Relaxed crystal structures

AgInGeS4 (I-4), relaxed in r2SCAN:
{"group": "I-4", "cell": {"a": 5.916, "c": 9.93}, "sites": [["In", "2a", 0, 0, 0], ["Ag", "2b", 0, 0, 0.5], ["Ge", "2c", 0, 0.5, 0.25], ["S", "8g", 0.2268, 0.2636, 0.1401]]}

AgInGeSe2S2 (C2), relaxed in r2SCAN:
{"group": "I2", "cell": {"a": 5.931, "b": 10.27, "c": 6.074, "beta": 91.47}, "sites": [["In", "2a", 0, 0, 0], ["Ag", "2a", 0, 0.5102, 0], ["Ge", "2b", 0.5, 0.246, 0], ["S", "4c", 0.2668, 0.1394, 0.2196], ["Se", "4c", 0.7533, 0.8573, 0.2527]]}

AgInGeS4 (I-4), relaxed in r2SCAN:
{"group": "I-4", "cell": {"a": 5.332, "c": 11.667}, "sites": [["Ge", "2a", 0, 0, 0], ["In", "2b", 0, 0, 0.5], ["Ag", "2c", 0, 0.5, 0.25], ["S", "8g", 0.2494, 0.2069, 0.1215]]}

AgInGeS4 (Pna21), relaxed in r2SCAN:
{"group": "Pna2_1", "cell": {"a": 12.912, "b": 8.214, "c": 6.375}, "sites": [["In", "4a", 0.0944, 0.282, 0], ["Ag", "4a", 0.0903, 0.7607, 0.0061], ["Ge", "4a", 0.3307, 0.0158, 0.0019], ["S", "4a", 0.1011, 0.2832, 0.3916], ["S", "4a", 0.0915, 0.7471, 0.406], ["S", "4a", 0.313, 1.0157, 0.3498], ["S", "4a", 0.3284, 0.5238, 0.3639]]}

AgInGeS4 (Pnma), relaxed in r2SCAN:
{"group": "Pnma", "cell": {"a": 12.975, "b": 7.63, "c": 6.27}, "sites": [["Ag", "4a", 0, 0, 0], ["In", "4c", 0.2734, 0.25, 0.9832], ["Ge", "4c", 0.0943, 0.25, 0.4283], ["S", "4c", 0.0973, 0.25, 0.7767], ["S", "4c", 0.4358, 0.25, 0.2094], ["S", "8d", 0.1732, 0.029, 0.253]]}

AgInGeS4 (Pna21), relaxed in r2SCAN:
{"group": "Pna2_1", "cell": {"a": 13.43, "b": 7.894, "c": 6.382}, "sites": [["In", "4a", 0.088, 0.2925, 0], ["Ag", "4a", 0.3318, 0.5165, 0.0081], ["Ge", "4a", 0.3332, 0.0304, 0.0021], ["S", "4a", 0.0888, 0.299, 0.3915], ["S", "4a", 0.0854, 0.7513, 0.364], ["S", "4a", 0.3413, 0.0536, 0.3499], ["S", "4a", 0.3266, 0.5221, 0.4049]]}
